Relaxed crystal structures

Ho3CoI3 (P21/m), relaxed in r2SCAN:
{"group": "P2_1/m", "cell": {"a": 8.749, "b": 4.109, "c": 12.091, "beta": 93.91}, "sites": [["Ho", "2e", 0.0978, 0.25, 0.3116], ["Ho", "2e", 0.1291, 0.25, 0.8767], ["Ho", "2e", 0.7459, 0.25, 0.8998], ["Co", "2e", 0.054, 0.25, 0.0916], ["I", "2e", 0.1438, 0.25, 0.6101], ["I", "2e", 0.5801, 0.25, 0.1337], ["I", "2e", 0.6447, 0.25, 0.637]]}

Cu4CoI5 (P1), relaxed in r2SCAN:
{"group": "P1", "cell": {"a": 6.022, "b": 7.341, "c": 7.375, "alpha": 80.38, "beta": 66.67, "gamma": 66.11}, "sites": [["Cu", "1a", 0, 0, 0], ["Cu", "1a", 0.2021, 0.3888, 0.2005], ["Cu", "1a", 0.4092, 0.793, 0.4108], ["Cu", "1a", 0.6116, 0.1908, 0.6027], ["Co", "1a", 0.7798, 0.5972, 0.8199], ["I", "1a", 0.1598, 0.2954, 0.8945], ["I", "1a", 0.3382, 0.6988, 0.1159], ["I", "1a", 0.5578, 0.0946, 0.3009], ["I", "1a", 0.7639, 0.4908, 0.5031], ["I", "1a", 0.9595, 0.8867, 0.7024]]}

CoIrN4I3 (Cmmm), relaxed in r2SCAN:
{"group": "Cmmm", "cell": {"a": 8.525, "b": 8.683, "c": 21.759}, "sites": [["Co", "4k", 0, 0, 0.0738], ["Ir", "4k", 0, 0, 0.2408], ["I", "4i", 0, 0.2337, 0], ["I", "8o", 0.2213, 0, 0.1553], ["N", "8o", 0.1586, 0, 0.3012], ["N", "8o", 0.2519, 0, 0.337]]}

Co2IrP3I5F9 (C2), relaxed in r2SCAN:
{"group": "C2", "cell": {"a": 11.524, "b": 11.902, "c": 17.155, "beta": 114.94}, "sites": [["Co", "2a", 0, -0.0031, 0], ["Co", "2a", 0, 0.5, 0], ["Co", "4c", 0.2491, 0.2479, 0.001], ["I", "4c", 0.1866, 0.1223, 0.1017], ["I", "4c", 0.4388, 0.3717, 0.1002], ["I", "4c", 0.1899, 0.6236, 0.1002], ["I", "4c", 0.4371, 0.8743, 0.0993], ["Ir", "4c", 0.3481, 0.1251, 0.3404], ["I", "4c", 0.5598, 0.1275, 0.3124], ["P", "4c", 0.1691, 0.1228, 0.3505], ["P", "4c", 0.3684, 0.3105, 0.3572], ["P", "4c", 0.3724, 0.94, 0.3573], ["F", "4c", 0.1638, 0.1191, 0.4394], ["F", "4c", 0.0746, 0.222, 0.311], ["F", "4c", 0.0753, 0.0242, 0.3074], ["F", "4c", 0.2895, 0.3708, 0.3989], ["F", "4c", 0.2939, 0.8778, 0.3985], ["F", "4c", 0.5024, 0.3568, 0.4161], ["F", "4c", 0.5071, 0.8959, 0.4169], ["F", "4c", 0.3368, 0.3886, 0.2786], ["F", "4c", 0.3433, 0.862, 0.279]]}

Co2IrP3I5F9 (C2), relaxed in r2SCAN:
{"group": "C2", "cell": {"a": 11.717, "b": 11.773, "c": 15.197, "beta": 89.21}, "sites": [["Co", "2a", 0, -0.0025, 0], ["Co", "2a", 0, 0.4969, 0], ["Co", "4c", 0.2511, 0.2472, -0.0001], ["I", "4c", 0.1232, 0.1224, 0.1027], ["I", "4c", 0.3745, 0.3721, 0.102], ["I", "4c", 0.1234, 0.6211, 0.1023], ["I", "4c", 0.3724, 0.8721, 0.1024], ["Ir", "4c", 0.1339, 0.1036, 0.3339], ["I", "4c", 0.3598, 0.1355, 0.3191], ["P", "4c", 0.9519, 0.0876, 0.3435], ["P", "4c", 0.1293, 0.2891, 0.3619], ["P", "4c", 0.1564, 0.9167, 0.3482], ["F", "4c", 0.8878, 0.1345, 0.4261], ["F", "4c", 0.877, 0.1458, 0.2728], ["F", "4c", 0.8967, -0.0325, 0.3415], ["F", "4c", 0.0126, 0.3427, 0.3882], ["F", "4c", 0.0957, 0.8632, 0.4294], ["F", "4c", 0.1997, 0.3317, 0.4406], ["F", "4c", 0.276, 0.8644, 0.3601], ["F", "4c", 0.1676, 0.3771, 0.2917], ["F", "4c", 0.1113, 0.8355, 0.2761]]}

CoIr2Te3I3 (P42/mmc), relaxed in r2SCAN:
{"group": "P4_2/mmc", "cell": {"a": 8.012, "c": 16.241}, "sites": [["Co", "4j", 0.2837, 0, 0], ["Ir", "8o", 0, 0.242, 0.1624], ["Te", "4l", 0.1873, 0, 0.5], ["Te", "8o", 0, 0.2183, 0.3249], ["I", "4k", 0.2466, 0.5, 0.5], ["I", "8p", 0.5, 0.2284, 0.3391]]}

CoIr2Te3I3 (P42/mmc), no spin, relaxed in r2SCAN:
{"group": "P4_2/mmc", "cell": {"a": 8.017, "c": 15.873}, "sites": [["Co", "4j", 0.2554, 0, 0], ["Ir", "8o", 0, 0.25, 0.1644], ["Te", "4l", 0.1924, 0, 0.5], ["Te", "8o", 0, 0.2111, 0.3325], ["I", "4k", 0.2212, 0.5, 0.5], ["I", "8p", 0.5, 0.2302, 0.3373]]}

Y2CoSiI2 (R3m), relaxed in r2SCAN:
{"group": "R3m", "cell": {"a": 4.074, "c": 34.885}, "sites": [["Co", "3a", 0, 0, 0], ["Si", "3a", 0, 0, 0.3333], ["Y", "3a", 0, 0, 0.7181], ["Y", "3a", 0, 0, 0.6152], ["I", "3a", 0, 0, 0.112], ["I", "3a", 0, 0, 0.888]]}

Y8Co4PdSi4I7 (R3m), relaxed in r2SCANh:
{"group": "R3m", "cell": {"a": 8.197, "c": 34.742}, "sites": [["Co", "3a", 0, 0, 0], ["Co", "9b", 0.5066, 0.4934, -0.0083], ["Si", "3a", 0, 0, 0.3248], ["Si", "9b", 0.4999, 0.5001, 0.3248], ["Y", "3a", 0, 0, 0.7132], ["Y", "9b", 0.5044, 0.4956, 0.7117], ["Y", "3a", 0, 0, 0.6041], ["Y", "9b", 0.503, 0.497, 0.6072], ["Pd", "3a", 0, 0, 0.083], ["I", "9b", 0.4997, 0.5003, 0.1068], ["I", "3a", 0, 0, 0.8829], ["I", "9b", 0.4977, 0.5023, 0.8786]]}

Y8Co4PdSi4H3I7 (Cm), relaxed in r2SCAN:
{"group": "Cm", "cell": {"a": 14.12, "b": 8.29, "c": 12.538, "beta": 112.34}, "sites": [["Y", "2a", 0, 0, 0], ["Y", "2a", 0.1119, 0, 0.3137], ["Y", "2a", 0.4915, 0, 0.9903], ["Y", "2a", 0.6159, 0, 0.3152], ["Y", "4b", 0.2681, 0.2344, 0.9922], ["Y", "4b", 0.3619, 0.254, 0.3125], ["Co", "2a", 0.2229, 0, 0.1433], ["Co", "2a", 0.7251, 0, 0.1599], ["Co", "4b", 0.4778, 0.2488, 0.1643], ["Pd", "2a", 0.1159, 0, 0.8782], ["Si", "2a", 0.3994, 0, 0.1698], ["Si", "2a", 0.8951, 0, 0.163], ["Si", "4b", 0.1412, 0.2531, 0.1577], ["H", "2a", 0.3274, 0, 0.9555], ["H", "4b", 0.1085, 0.1952, 0.875], ["I", "2a", 0.3393, 0, 0.4894], ["I", "2a", 0.6265, 0, 0.8314], ["I", "2a", 0.8437, 0, 0.4964], ["I", "4b", 0.0907, 0.249, 0.4943], ["I", "4b", 0.3658, 0.2584, 0.8062]]}

Y26Ni5Co9Si13I25 (R3), relaxed in r2SCAN:
{"group": "R3", "cell": {"a": 14.705, "c": 34.854}, "sites": [["Ni", "3a", 0, 0, 0.003], ["Co", "9b", 0.2307, 0.9251, -0.0057], ["Co", "9b", 0.7698, 0.0757, -0.0057], ["Ni", "9b", 0.5392, 0.1549, -0.0055], ["Co", "9b", 0.4613, 0.8473, -0.0057], ["Si", "3a", 0, 0, 0.3278], ["Si", "9b", 0.2312, 0.9247, 0.3278], ["Si", "9b", 0.7714, 0.0776, 0.3272], ["Si", "9b", 0.5379, 0.1522, 0.3278], ["Si", "9b", 0.4635, 0.8488, 0.3278], ["Y", "3a", 0, 0, 0.7124], ["Y", "9b", 0.2314, 0.9212, 0.7129], ["Y", "9b", 0.7666, 0.0769, 0.7123], ["Y", "9b", 0.538, 0.1542, 0.7128], ["Y", "9b", 0.4666, 0.8541, 0.7133], ["Y", "3a", 0, 0, 0.6099], ["Y", "9b", 0.2316, 0.9205, 0.6094], ["Y", "9b", 0.7666, 0.0768, 0.6096], ["Y", "9b", 0.538, 0.1541, 0.6091], ["Y", "9b", 0.4605, 0.8452, 0.61], ["Ni", "3a", 0, 0, 0.0748], ["I", "9b", 0.2299, 0.9242, 0.1079], ["I", "9b", 0.7708, 0.0762, 0.1076], ["I", "9b", 0.5389, 0.1535, 0.1053], ["I", "9b", 0.4618, 0.846, 0.1069], ["I", "3a", 0, 0, 0.8832], ["I", "9b", 0.2301, 0.9229, 0.882], ["I", "9b", 0.7687, 0.0755, 0.8822], ["I", "9b", 0.5381, 0.1537, 0.8837], ["I", "9b", 0.4614, 0.8457, 0.8818]]}

Y26Ni4Co9PdSi13I25 (R3), relaxed in r2SCAN:
{"group": "R3", "cell": {"a": 14.713, "c": 34.794}, "sites": [["Ni", "3a", 0, 0, 0.0029], ["Co", "9b", 0.2312, 0.9252, -0.0057], ["Co", "9b", 0.7695, 0.0759, -0.0057], ["Ni", "9b", 0.5391, 0.155, -0.0056], ["Co", "9b", 0.4613, 0.8472, -0.0057], ["Si", "3a", 0, 0, 0.3277], ["Si", "9b", 0.2311, 0.9244, 0.3277], ["Si", "9b", 0.7714, 0.0778, 0.3273], ["Si", "9b", 0.5377, 0.152, 0.3277], ["Si", "9b", 0.4633, 0.8485, 0.3278], ["Y", "3a", 0, 0, 0.7124], ["Y", "9b", 0.2312, 0.9214, 0.7129], ["Y", "9b", 0.7666, 0.0768, 0.7123], ["Y", "9b", 0.538, 0.1543, 0.7128], ["Y", "9b", 0.4654, 0.8524, 0.7135], ["Y", "3a", 0, 0, 0.6097], ["Y", "9b", 0.2315, 0.9206, 0.6093], ["Y", "9b", 0.7665, 0.0768, 0.6096], ["Y", "9b", 0.5381, 0.1542, 0.6091], ["Y", "9b", 0.4604, 0.845, 0.6101], ["Pd", "3a", 0, 0, 0.0839], ["I", "9b", 0.2303, 0.9242, 0.1079], ["I", "9b", 0.7706, 0.0764, 0.1076], ["I", "9b", 0.5391, 0.1536, 0.1054], ["I", "9b", 0.4618, 0.846, 0.107], ["I", "3a", 0, 0, 0.8833], ["I", "9b", 0.23, 0.9228, 0.882], ["I", "9b", 0.7687, 0.0754, 0.8822], ["I", "9b", 0.5382, 0.1536, 0.8835], ["I", "9b", 0.4614, 0.8456, 0.8817]]}
